Relaxed point defects in In2Te5O13 (P-1)

Each is one defect in a periodic cell, named by the atoms that it adds and removes. Nearby atoms may have rearranged, and its site needn't be the most stable one. Unless it was free, the lattice is the bulk crystal's, which may come from another functional.

One interstitial Te atom (In12O78Te31, charge +6), loosely relaxed in r2SCAN+rVV10:
121
Lattice="-9.0262 -8.245 -0.0059 7.3741 0.4807 10.4061 -10.9417 8.3429 0.0102" pbc="T T T"
O -3.679 -1.445 0.051
O -3.055 1.527 0.089
O -16.214 1.609 0.079
Te -9.471 -3.137 0.249
Te -7.188 5.109 0.235
Te -13.752 5.151 0.23
O -7.899 -5.6 0.274
O -12.091 2.661 0.251
O -5.582 2.737 0.551
Te -12.664 -1.139 0.937
Te -5.779 -1.055 0.901
O -7.466 0.16 0.898
Te -10.292 7.199 0.906
O -5.559 -4.027 1.092
O -0.837 0.08 1.067
O -13.967 0.356 1.143
O -12.18 -4.084 1.226
O -9.847 4.07 1.219
O -11.456 0.043 1.773
O -18.242 0.22 1.783
In -16.071 0.41 1.849
O -4.881 0.24 1.931
In -9.324 0.422 1.975
In -2.698 0.641 1.994
O -10.324 -5.732 2.248
O -15.801 -1.714 2.205
In -12.479 1.841 2.177
In -8.284 -6.229 2.3
O -9.181 -1.733 2.346
O -7.97 2.385 2.355
O -14.058 3.176 2.378
In -5.83 2.254 2.618
O -6.102 -6.16 2.734
Te -5.782 -4.326 2.959
O -7.692 -4.123 3.038
O -2.56 -2.445 3.006
O -13.097 -1.561 3.008
O -10.474 2.016 2.964
O -6.451 -1.737 3.121
Te -9.297 3.508 3.123
Te -2.537 3.681 3.104
O -5.42 4.256 3.143
O -3.694 2.186 3.186
O 0.3 -1.574 3.28
Te -5.713 6 3.709
Te -8.137 -2.081 3.874
O -1.883 0.071 3.944
Te -2.75 -4.296 3.997
O -15.357 0.175 3.996
O -11.83 4.155 4.036
O -8.567 -0.02 4.086
Te -1.262 -1.742 4.309
O 0.595 1.443 4.371
O -13.261 1.897 4.527
O -6.213 1.479 4.573
Te 1.841 -0.532 4.789
Te -11.454 -0.446 4.946
O -1.639 3.074 4.948
Te -4.799 -0.556 5.004
O -8.736 2.719 4.985
O -5.2 -5.562 5.291
O -10.903 -2.187 5.344
O -8.409 6.128 5.406
O -4.094 -2.254 5.512
Te -14.633 0.998 5.496
Te -7.814 1.118 5.505
Te -0.884 1.466 5.568
O -13.197 -0.557 5.837
O -6.487 -0.863 5.859
O 0.271 -0.715 5.885
O 2.589 0.585 6.328
O -4.029 0.435 6.423
O -10.618 0.464 6.365
Te -6.621 -5.635 6.533
Te -4.375 2.808 6.582
Te -11.033 2.876 6.643
O -6.757 -3.795 6.673
O 0.525 2.36 6.824
O -4.475 4.606 7.12
O 0.029 -3.698 7.232
Te -10.245 -2.997 7.22
O -8.91 -1.66 7.226
Te -7.834 5.398 7.2
Te -3.522 -3.049 7.34
O -6.538 6.788 7.26
O -2.239 -1.648 7.388
O -6.041 2.227 7.384
O -1.747 -6.026 7.512
In -6.844 -1.824 7.748
In -4.468 6.615 7.803
In -0.133 -1.662 7.869
O -3.266 2.271 8.043
O 1.989 -1.733 8.107
O -9.957 2.243 8.108
O 3.227 2.212 8.149
O -2.365 6.495 8.059
O -4.78 -1.944 8.18
In -9.86 0.064 8.402
In -3.218 0.07 8.417
In 3.454 0.067 8.502
O -7.629 0.264 8.509
O -0.961 0.332 8.515
O 5.645 0.308 8.486
O -0.565 4.665 9.089
O -7.144 4.795 9.126
O -2.853 -3.647 9.172
Te -6.592 1.67 9.229
Te -2.355 -6.583 9.322
O -11.813 0.447 9.528
O -5.108 0.439 9.487
O 1.596 0.438 9.585
Te -0.107 1.622 9.59
O -7.194 -2.27 9.818
Te 1.164 -4.706 9.942
O -0.438 -2.198 9.905
O -4.744 6.15 9.869
Te -3.052 3.694 9.998
Te -5.576 -4.581 10.156
O -9.695 -0.968 10.292
O -3.015 -1.026 10.291
O -2.079 2.019 10.404

One interstitial Te atom (In12O78Te31, charge +4), loosely relaxed in r2SCAN+rVV10:
121
Lattice="-9.0262 -8.245 -0.0059 7.3741 0.4807 10.4061 -10.9417 8.3429 0.0102" pbc="T T T"
O -3.636 -1.422 -0.002
O -9.698 1.509 0.039
O -3.074 1.455 0.046
O -16.219 1.635 0.153
Te -9.479 -3.122 0.283
O -12.222 2.792 0.339
Te -7.139 5.135 0.293
Te -13.758 5.211 0.303
O -7.896 -5.602 0.369
O -5.578 2.744 0.461
Te -5.988 -1.067 0.929
O -7.531 0.102 0.884
Te -10.309 7.178 0.93
Te -12.702 -1.097 1.01
O -0.817 0.104 0.986
O -12.167 -4.143 1.198
O -5.544 -4.054 1.184
O -14.004 0.38 1.201
O -9.842 4.097 1.232
O -18.268 0.21 1.82
O -11.526 0.104 1.853
O -5.006 0.221 1.877
In -16.113 0.352 1.858
In -9.383 0.427 1.906
In -2.792 0.39 1.888
O -10.298 -5.779 2.237
In -12.541 1.949 2.234
O -7.976 2.379 2.313
O -6.798 6.462 2.274
In -8.279 -6.239 2.427
O -9.276 -1.752 2.389
O -2.582 -1.744 2.46
In -5.849 2.194 2.533
O -14.35 3.142 2.769
O -6.121 -6.208 2.874
Te -5.742 -4.387 3.042
O -6.514 -1.688 2.999
O -13.107 -1.642 2.98
O -10.481 2.046 2.987
O -3.72 2.049 3.034
O -10.731 6.653 2.993
O -7.681 -4.124 3.068
Te -9.279 3.504 3.105
Te -2.571 3.545 3.078
O -5.425 4.182 3.166
O -12.088 4.237 3.514
Te -5.7 5.93 3.743
Te -8.154 -2.074 3.853
Te -1.391 -1.95 3.909
O -15.322 0.1 3.939
O -1.81 0.111 3.998
O -8.559 -0.016 4.055
Te -2.72 -4.753 4.474
O -6.2 1.456 4.534
O 0.532 1.465 4.513
O -13.061 1.757 4.567
Te 1.91 -0.645 4.866
Te -4.781 -0.57 4.978
Te -11.438 -0.506 5.003
O -8.695 2.71 4.977
O -1.896 2.825 4.97
O -4.521 -5.671 5.236
O -10.667 -2.192 5.366
O -8.316 6.01 5.397
O -4.101 -2.298 5.451
Te -7.793 1.104 5.476
Te -1.08 1.182 5.46
Te -14.902 0.874 5.578
O -6.447 -0.879 5.858
O -13.084 -0.831 5.858
O 0.32 -0.849 5.876
O 2.939 0.38 6.163
O -3.951 0.413 6.363
O -10.621 0.491 6.402
Te -6.815 -5.414 6.616
Te -4.35 2.815 6.553
Te -10.964 2.853 6.679
O -4.43 4.583 7.144
O -6.848 -3.68 7.275
O 0.122 -3.712 7.252
Te -10.131 -2.978 7.267
O -2.211 -1.674 7.325
O -8.863 -1.58 7.306
Te -7.804 5.354 7.295
O -6.488 6.713 7.334
Te -3.54 -3.011 7.364
O 0.604 2.146 7.436
O -6.02 2.23 7.392
O -1.689 -5.96 7.527
In -4.413 6.594 7.842
In -6.796 -1.65 7.879
In -0.124 -1.686 7.855
O -5.676 -6.062 7.988
O -3.251 2.258 7.996
O 2.01 -1.709 8.096
O -9.866 2.252 8.119
O -2.306 6.463 8.101
O -4.696 -1.768 8.169
In -9.856 0.074 8.442
In -3.199 0.095 8.448
In 3.48 0.087 8.516
O -7.609 0.33 8.539
O -0.977 0.282 8.512
O 5.707 0.291 8.485
O -0.508 4.713 9.134
O -2.863 -3.594 9.186
Te -6.568 1.745 9.238
O -7.174 4.798 9.201
Te -2.321 -6.595 9.342
Te 0 1.658 9.363
O -11.758 0.502 9.506
O -5.104 0.524 9.514
O 1.561 0.477 9.527
O -0.438 -2.23 9.911
O -4.73 6.122 9.916
Te 1.15 -4.686 10.031
O -7.127 -2.176 9.951
Te -5.542 -4.627 10.111
Te -3.115 3.67 10.064
O -2.965 -0.985 10.331
O -9.591 -0.912 10.352

One interstitial Te atom (In12O78Te31, charge +3, atomic moments summing to 0.7 μB), loosely relaxed in r2SCAN+rVV10:
121
Lattice="-9.0262 -8.245 -0.0059 7.3741 0.4807 10.4061 -10.9417 8.3429 0.0102" pbc="T T T"
O -9.696 1.504 0.042
O -3.034 1.497 0.072
O -16.233 1.616 0.143
Te -9.464 -3.126 0.273
Te -7.148 5.131 0.293
Te -13.779 5.206 0.304
O -7.889 -5.575 0.392
O -12.222 2.752 0.354
O -5.568 2.74 0.456
Te -5.963 -1.055 0.911
O -7.502 0.122 0.891
Te -12.697 -1.126 0.995
O -0.816 0.141 0.959
Te -10.31 7.202 0.954
O -12.169 -4.114 1.204
O -5.496 -4.08 1.184
O -14.011 0.342 1.187
O -9.842 4.102 1.222
O -11.51 0.062 1.847
O -18.26 0.255 1.799
O -4.983 0.234 1.862
In -16.112 0.34 1.87
In -9.363 0.441 1.913
In -2.774 0.442 1.91
O -10.279 -5.717 2.264
In -12.548 1.876 2.257
O -8 2.386 2.316
O -6.833 6.454 2.282
In -8.257 -6.205 2.448
O -9.218 -1.748 2.373
O -2.541 -1.695 2.38
In -5.865 2.199 2.526
O -14.2 3.089 2.798
O -6.084 -6.204 2.896
Te -5.655 -4.394 3.048
O -6.47 -1.662 3.039
O -13.135 -1.646 2.976
O 0.229 -1.557 2.972
O -10.503 2.061 2.996
O -3.732 2.092 3.027
O -7.607 -4.105 3.098
Te -9.307 3.528 3.098
Te -2.582 3.588 3.089
O -5.449 4.185 3.169
O -11.972 4.415 3.415
Te -5.728 5.933 3.747
Te -8.116 -2.069 3.854
Te -1.378 -1.956 3.856
O -15.375 0.077 3.966
O -1.853 0.181 3.981
O -8.571 0 4.055
Te -2.656 -4.584 4.503
O -12.995 1.426 4.505
O -6.218 1.468 4.532
O 0.514 1.509 4.521
Te 1.912 -0.606 4.957
Te -11.427 -0.535 4.976
Te -4.819 -0.545 4.993
O -8.705 2.739 4.965
O -1.933 2.856 4.989
O -4.333 -5.642 5.22
O -10.67 -2.233 5.391
Te -1.11 1.201 5.438
O -8.344 6.01 5.426
O -4.209 -2.269 5.525
Te -14.612 0.89 5.478
Te -7.822 1.129 5.471
O -13.072 -0.894 5.854
O 0.254 -0.878 5.855
O -6.496 -0.833 5.865
O 2.76 0.391 6.332
O -3.999 0.433 6.39
O -10.619 0.467 6.376
Te -6.753 -5.461 6.617
Te -4.35 2.806 6.556
Te -11.052 2.835 6.656
O -4.393 4.577 7.146
O -6.814 -3.689 7.209
O -0.076 -3.746 7.268
Te -10.155 -2.998 7.267
O -8.878 -1.601 7.319
O -2.252 -1.643 7.336
Te -7.806 5.308 7.291
O -6.498 6.67 7.322
Te -3.569 -2.997 7.371
O -6.019 2.25 7.417
O 0.632 2.177 7.441
O -1.756 -6.087 7.456
In -0.15 -1.699 7.828
In -6.812 -1.676 7.867
In -4.424 6.572 7.862
O -5.647 -6.041 8.042
O -3.238 2.253 7.993
O 1.974 -1.804 8.11
O -9.951 2.253 8.128
O -2.314 6.454 8.112
O -4.723 -1.781 8.22
In -9.871 0.069 8.436
In 3.465 0.056 8.438
In -3.195 0.102 8.459
O 5.684 0.244 8.513
O -7.615 0.329 8.526
O -0.968 0.29 8.501
O -0.516 4.704 9.148
O -2.858 -3.598 9.185
Te -6.573 1.732 9.25
O -7.155 4.76 9.193
Te -2.344 -6.625 9.33
Te 0.019 1.662 9.339
O -11.766 0.498 9.495
O -5.101 0.515 9.521
O 1.572 0.464 9.509
O -7.135 -2.185 9.948
O -0.433 -2.219 9.898
O -4.739 6.103 9.936
Te 1.148 -4.699 10.013
Te -5.534 -4.611 10.106
Te -3.131 3.658 10.068
O -2.96 -0.993 10.328
O 3.697 -0.965 10.354
O -9.582 -0.908 10.352

One interstitial In atom (In13O78Te30, charge +3), loosely relaxed in r2SCAN+rVV10:
121
Lattice="-9.0262 -8.245 -0.0059 7.3741 0.4807 10.4061 -10.9417 8.3429 0.0102" pbc="T T T"
O -9.748 1.466 0.089
O -2.827 1.531 0.082
Te -13.774 5.213 0.249
Te -7.168 5.114 0.313
O -7.946 -5.575 0.438
Te -9.429 -3.114 0.353
O -5.479 2.678 0.448
O -12.247 2.793 0.489
Te -5.982 -1.086 0.926
O -7.544 0.044 0.877
O -0.892 0.085 0.908
Te -10.219 7.129 0.923
O -5.474 -4.133 1.072
Te -12.744 -1.071 1.053
O -12.182 -4.094 1.212
O -14.061 0.387 1.2
O -9.812 4.095 1.238
O -4.98 0.232 1.827
O -18.315 0.263 1.796
In -16.152 0.369 1.843
O -11.575 0.128 1.913
In -9.401 0.389 1.941
In -2.816 0.372 1.968
O -10.224 -5.638 2.259
O -7.962 2.334 2.262
O -6.918 6.481 2.301
O -9.228 -1.825 2.361
In -12.633 1.989 2.406
In -8.208 -6.105 2.52
O -2.539 -1.725 2.472
In -5.837 2.17 2.531
O -14.443 3.193 2.725
O -6.062 -6.217 2.845
Te -5.358 -4.483 2.932
O -7.552 -4.052 3.025
O -13.215 -1.657 2.959
O -6.477 -1.606 2.969
O -10.484 2.093 3.041
O -3.702 2.107 2.999
O -10.683 6.707 2.999
Te -9.209 3.484 3.107
Te -2.55 3.603 3.094
O -5.639 4.179 3.181
O -12.094 4.42 3.686
Te -8.053 -2.274 3.768
Te -5.809 5.943 3.759
Te -1.324 -1.978 3.918
O -1.762 0.253 3.932
O -8.603 -0.027 4.008
O -15.401 0.102 3.96
O -6.119 1.277 4.469
O -13.078 1.583 4.514
O 0.544 1.603 4.575
In -2.801 -4.563 4.754
Te 1.912 -0.522 4.929
O -8.503 2.709 4.938
Te -4.686 -0.806 4.962
Te -11.382 -0.536 5.013
O -1.93 2.906 4.978
O -4.488 -5.63 5.326
O -3.917 -2.591 5.389
O -10.637 -2.238 5.407
Te -7.754 1.014 5.373
Te -1.108 1.236 5.433
O -8.324 6.097 5.374
Te -14.669 0.935 5.467
O -6.334 -1.112 5.843
O -13.045 -0.872 5.855
O 0.287 -0.767 5.891
O -3.859 0.21 6.313
O 2.817 0.459 6.289
O -10.611 0.491 6.394
Te -4.356 2.744 6.545
Te -10.95 3.09 6.487
Te -6.775 -5.42 6.7
O -1.86 -4.853 6.714
O 0.581 -3.564 7.032
O -4.386 4.517 7.088
Te -7.83 5.351 7.227
Te -10.119 -2.989 7.278
O -6.473 6.693 7.266
O -2.209 -1.848 7.437
O -8.877 -1.571 7.373
O -6.027 2.184 7.39
O -6.895 -3.718 7.47
O 0.611 2.138 7.471
Te -3.566 -3.15 7.556
In -0.103 -1.671 7.828
In -4.427 6.529 7.81
In -6.804 -1.646 7.903
O -3.264 2.16 7.971
O 2.039 -1.707 8.1
O 3.34 2.188 8.134
O -2.325 6.429 8.098
O -4.692 -1.769 8.222
O -10.513 2.323 8.193
In -3.221 0.012 8.446
In 3.442 0.033 8.407
In -9.947 0.121 8.442
O -0.996 0.254 8.496
O 5.675 0.29 8.488
O -7.687 0.379 8.511
O -7.155 4.784 9.148
Te -6.596 1.748 9.243
O -0.539 4.696 9.185
O -2.905 -3.68 9.334
Te -0.009 1.625 9.349
O -5.152 0.517 9.506
O 1.547 0.458 9.515
Te -2.486 -6.711 9.585
O -11.825 0.4 9.557
O -0.42 -2.295 9.869
O -4.72 6.078 9.875
Te 1.049 -4.732 9.974
O -7.175 -2.102 9.993
Te -5.488 -4.586 10.101
Te -3.164 3.623 10.138
O 3.766 -0.919 10.349
O -2.924 -0.995 10.359
O -9.7 -0.948 10.378
O -8.994 1.995 10.402

One interstitial In atom (In13O78Te30, charge +1), loosely relaxed in r2SCAN+rVV10:
121
Lattice="-9.0262 -8.245 -0.0059 7.3741 0.4807 10.4061 -10.9417 8.3429 0.0102" pbc="T T T"
O -3.061 1.499 0.044
O -16.352 1.511 0.141
O -9.728 1.518 0.113
Te -13.786 5.25 0.247
Te -9.466 -3.086 0.289
Te -7.109 5.132 0.292
O -7.917 -5.576 0.442
O -12.223 2.839 0.434
O -5.57 2.762 0.444
O -0.883 0.017 0.875
O -14.166 0.122 0.931
O -7.557 0.074 0.873
Te -6.019 -1.078 0.985
Te -12.646 -1.047 1.014
Te -10.287 7.185 0.957
O -5.528 -4.182 1.22
O -12.171 -4.136 1.2
O -9.806 4.143 1.233
O -18.339 0.247 1.903
O -11.642 0.28 1.927
O -5.022 0.26 1.859
In -16.11 0.389 1.924
In -2.795 0.461 1.878
In -9.42 0.458 1.967
O -10.298 -5.83 2.218
O -14.626 2.418 2.254
O -7.96 2.393 2.267
O -9.353 -1.717 2.403
O -2.78 -1.648 2.362
O -6.955 6.487 2.377
In -8.219 -6.071 2.522
In -12.523 2.248 2.454
In -5.845 2.201 2.517
O -13.204 -1.638 2.938
O -6.58 -1.617 2.92
O -10.905 6.526 2.865
O -6.133 -6.214 3.042
Te -4.942 -4.765 3.024
O -3.735 2.115 3.034
O -7.966 -4.036 3.147
O -10.458 2.238 3.112
Te -2.512 3.549 3.077
Te -9.139 3.592 3.116
O -5.62 4.197 3.162
O -12.717 4.31 3.258
Te -1.591 -2.09 3.75
Te -8.16 -2.278 3.768
Te -5.774 5.952 3.768
O -1.875 0.123 3.948
O -15.303 0.079 3.984
O -8.668 0.14 4.044
O -6.171 1.41 4.5
O 0.494 1.431 4.535
O -12.936 1.575 4.571
Te 1.84 -0.601 4.929
O -1.894 2.817 4.931
O -8.507 2.864 4.945
O -4.284 -5.549 5.001
Te -4.807 -0.592 4.953
Te -11.401 -0.515 4.979
In -2.276 -4.567 5.312
O -10.743 -2.244 5.421
Te -14.57 0.972 5.437
Te -7.805 1.119 5.414
Te -1.154 1.119 5.42
O -8.368 6.031 5.411
O -4.116 -2.318 5.458
O 0.197 -0.909 5.841
O -13.092 -0.794 5.836
O -6.454 -0.86 5.861
O -3.93 0.412 6.299
O 2.717 0.414 6.264
O -10.61 0.452 6.396
Te -6.78 -5.441 6.583
Te -4.376 2.809 6.591
Te -10.814 2.855 6.702
O -6.806 -3.685 7.227
O -4.356 4.592 7.159
O 0.435 -3.727 7.318
Te -10.172 -2.989 7.293
O -8.881 -1.611 7.324
Te -7.847 5.341 7.275
O -6.502 6.697 7.294
Te -3.628 -3.012 7.398
O -2.244 -1.703 7.37
O 0.628 2.211 7.44
O -5.986 2.252 7.486
O -12.434 2.365 7.644
In -0.142 -1.725 7.834
In -4.433 6.602 7.828
In -6.801 -1.662 7.86
O -5.611 -6.037 7.951
O -3.187 2.235 7.954
O 1.999 -1.702 8.089
O -9.678 2.199 8.078
O -2.322 6.472 8.133
O -4.712 -1.641 8.188
In -3.197 0.093 8.418
In 3.463 0.083 8.397
O 5.757 0.302 8.431
In -9.82 0.074 8.459
O -7.565 0.294 8.522
O -0.954 0.277 8.466
O -2.861 -3.579 9.207
O -0.501 4.706 9.164
O -7.194 4.785 9.183
Te 0.026 1.638 9.334
Te -2.289 -6.629 9.381
Te -6.6 1.688 9.354
O -11.7 0.523 9.543
O 1.575 0.505 9.505
O -5.028 0.594 9.568
O -7.088 -2.211 9.942
O -0.411 -2.241 9.913
O -4.72 6.093 9.895
Te 1.152 -4.706 10.107
Te -5.535 -4.595 10.098
Te -3.132 3.674 10.12
O -9.554 -0.931 10.347
O -2.882 -0.924 10.323
O 3.763 -0.915 10.283

One interstitial In atom (In13O78Te30, charge +4, atomic moments summing to 0.9 μB), loosely relaxed in r2SCAN+rVV10:
121
Lattice="-9.0262 -8.245 -0.0059 7.3741 0.4807 10.4061 -10.9417 8.3429 0.0102" pbc="T T T"
O -2.842 1.523 0.042
O -9.767 1.465 0.086
Te -13.754 5.217 0.235
Te -7.176 5.1 0.307
O -7.932 -5.578 0.438
Te -9.437 -3.106 0.366
O -5.491 2.671 0.44
O -12.257 2.817 0.514
Te -6.006 -1.101 0.914
O -7.563 0.038 0.851
O -0.901 0.074 0.887
Te -10.197 7.144 0.882
Te -12.732 -1.085 1.04
O -5.435 -4.148 1.077
O -12.185 -4.139 1.213
O -14.052 0.379 1.213
O -9.813 4.11 1.241
O -5.006 0.228 1.808
O -18.306 0.275 1.778
In -16.146 0.347 1.834
O -11.568 0.108 1.922
In -9.406 0.403 1.94
In -2.852 0.351 1.895
O -10.234 -5.739 2.262
O -9.227 -1.838 2.338
O -7.995 2.315 2.28
O -6.923 6.466 2.3
In -12.683 1.923 2.388
In -8.189 -6.116 2.513
O -2.537 -1.713 2.524
In -5.852 2.157 2.528
O -6.022 -6.215 2.834
O -14.355 3.3 2.761
Te -5.327 -4.478 2.938
O -13.206 -1.69 2.938
O -6.485 -1.607 2.941
O -7.553 -4.064 3.027
O 0.258 -1.557 3.015
O -10.543 2.148 3.05
O -3.696 2.056 3.004
Te -9.221 3.495 3.118
Te -2.543 3.551 3.071
O -5.653 4.157 3.173
Te -5.801 5.924 3.747
Te -8.053 -2.287 3.75
Te -1.307 -1.8 3.953
O -8.64 -0.024 3.999
O -15.388 0.104 3.953
O -1.786 0.219 4.017
O -11.989 4.622 4.065
O -6.139 1.259 4.464
O -13.08 1.618 4.516
O 0.555 1.547 4.573
In -2.803 -4.525 4.796
Te -4.687 -0.767 4.944
Te 1.908 -0.556 4.9
O -8.523 2.709 4.944
Te -11.376 -0.535 5.007
O -1.898 2.878 4.988
O -4.497 -5.625 5.32
O -3.766 -2.514 5.312
O -10.654 -2.245 5.397
Te -7.783 1.008 5.362
O -8.329 6.071 5.373
Te -14.659 0.942 5.459
Te -1.061 1.266 5.521
O -6.31 -1.163 5.826
O 0.209 -0.905 5.785
O -13.053 -0.837 5.845
O -3.869 0.231 6.309
O 2.712 0.428 6.305
O -10.592 0.487 6.381
Te -4.358 2.752 6.538
Te -10.962 3.093 6.508
Te -6.776 -5.42 6.683
O -1.881 -4.894 6.764
O 0.567 -3.576 7.085
O -4.396 4.527 7.073
Te -7.836 5.347 7.229
Te -10.131 -2.996 7.273
O -6.487 6.699 7.262
O -2.199 -1.828 7.449
O -8.875 -1.585 7.359
O -6.027 2.187 7.38
O 0.586 2.152 7.441
O -6.867 -3.73 7.483
Te -3.557 -3.127 7.569
In -0.102 -1.682 7.85
In -4.429 6.536 7.787
In -6.802 -1.652 7.895
O -3.245 2.177 7.951
O 2.031 -1.708 8.105
O 3.328 2.175 8.116
O -2.324 6.438 8.088
O -4.688 -1.749 8.231
O -10.494 2.306 8.203
In 3.439 0.031 8.404
In -9.933 0.116 8.423
In -3.223 0.037 8.453
O -0.991 0.255 8.477
O 5.682 0.299 8.465
O -7.678 0.369 8.502
Te -6.592 1.747 9.225
O -0.546 4.691 9.177
O -7.145 4.788 9.153
O -2.915 -3.677 9.326
Te -0.011 1.622 9.351
O -5.142 0.532 9.513
O 1.539 0.456 9.5
Te -2.495 -6.703 9.573
O -11.819 0.399 9.55
O -0.419 -2.287 9.904
O -4.705 6.08 9.855
Te 1.064 -4.744 9.967
O -7.187 -2.103 9.991
Te -5.507 -4.593 10.077
Te -3.178 3.632 10.148
O -9.723 -0.956 10.376
O -2.925 -0.987 10.363
O 3.796 -0.898 10.362
O -8.977 1.986 10.406

One interstitial In atom (In13O78Te30, charge +2, atomic moments summing to 0.7 μB), loosely relaxed in r2SCAN+rVV10:
121
Lattice="-9.0262 -8.245 -0.0059 7.3741 0.4807 10.4061 -10.9417 8.3429 0.0102" pbc="T T T"
O -9.745 1.493 0.102
O -3.042 1.504 0.079
O -16.232 1.603 0.14
Te -9.484 -3.126 0.26
Te -7.139 5.132 0.285
Te -13.766 5.22 0.284
O -7.876 -5.562 0.392
O -12.258 2.8 0.456
O -5.578 2.755 0.454
O -7.542 0.095 0.897
O -0.873 0.079 0.903
Te -12.703 -1.068 1.037
Te -6.013 -1.068 0.952
Te -10.316 7.207 0.956
O -12.176 -4.101 1.185
O -5.448 -4.089 1.166
O -14.02 0.383 1.235
O -9.825 4.121 1.237
O -18.303 0.285 1.807
O -11.54 0.117 1.912
O -5.005 0.244 1.851
In -16.143 0.343 1.866
In -2.801 0.415 1.902
In -9.383 0.431 1.967
O -10.254 -5.704 2.239
O -9.243 -1.816 2.334
O -8.012 2.378 2.331
O -6.895 6.472 2.322
O -2.604 -1.711 2.401
In -12.638 1.977 2.365
In -8.21 -6.108 2.476
In -5.875 2.192 2.519
O -14.412 3.187 2.786
O -6.06 -6.215 2.89
O 0.186 -1.584 2.943
Te -5.285 -4.52 3.027
O -13.177 -1.662 2.977
O -6.505 -1.605 2.979
O -10.536 2.112 3.032
O -3.73 2.119 3.002
O -7.628 -4.064 3.051
Te -9.292 3.531 3.138
Te -2.553 3.592 3.064
O -5.594 4.189 3.175
O -12.07 4.415 3.433
Te -8.09 -2.303 3.745
Te -1.407 -2.027 3.84
Te -5.773 5.943 3.769
O -1.873 0.202 3.948
O -8.662 0.017 4.032
O -15.385 0.101 3.97
O -6.225 1.423 4.496
O -13.054 1.544 4.524
O 0.515 1.501 4.516
In -2.563 -4.646 4.828
Te -4.795 -0.601 4.947
Te 1.892 -0.603 4.942
Te -11.403 -0.544 4.988
O -8.695 2.742 4.988
O -1.916 2.88 4.958
O -4.431 -5.621 5.318
O -4.101 -2.347 5.404
O -10.682 -2.248 5.405
Te -7.848 1.063 5.404
Te -1.133 1.194 5.4
O -8.352 6.017 5.415
Te -14.666 0.921 5.488
O -6.441 -0.9 5.845
O -13.059 -0.865 5.854
O 0.252 -0.876 5.857
O -3.954 0.385 6.327
O 2.765 0.387 6.312
O -10.608 0.47 6.383
Te -6.747 -5.46 6.611
Te -4.338 2.794 6.551
Te -10.97 2.85 6.677
O -4.345 4.569 7.127
O -6.736 -3.689 7.211
O 0.158 -3.741 7.31
Te -10.155 -2.998 7.279
Te -3.555 -3.035 7.339
O -2.224 -1.692 7.312
O -8.867 -1.615 7.324
Te -7.818 5.32 7.289
O -6.491 6.668 7.303
O -6.003 2.249 7.416
O -1.687 -6.02 7.5
O 0.623 2.214 7.466
In -0.139 -1.696 7.832
In -4.421 6.577 7.839
In -6.791 -1.673 7.854
O -5.663 -6.057 8.046
O -3.225 2.216 7.968
O 1.991 -1.769 8.115
O -4.689 -1.733 8.14
O -9.865 2.231 8.11
O -2.307 6.465 8.115
In -9.856 0.066 8.439
In -3.214 0.065 8.425
In 3.455 0.054 8.442
O -7.594 0.32 8.524
O -0.982 0.282 8.48
O 5.699 0.268 8.472
O -2.847 -3.612 9.146
Te -6.575 1.739 9.241
O -0.52 4.701 9.159
O -7.147 4.766 9.177
Te -2.335 -6.626 9.345
Te 0.009 1.653 9.323
O -11.752 0.512 9.5
O -5.096 0.547 9.538
O 1.548 0.474 9.506
O -7.125 -2.187 9.935
O -0.442 -2.212 9.901
O -4.719 6.091 9.905
Te 1.173 -4.685 10.045
Te -5.541 -4.61 10.099
Te -3.16 3.647 10.139
O -2.98 -0.996 10.314
O -9.564 -0.904 10.349
O 3.74 -0.946 10.336
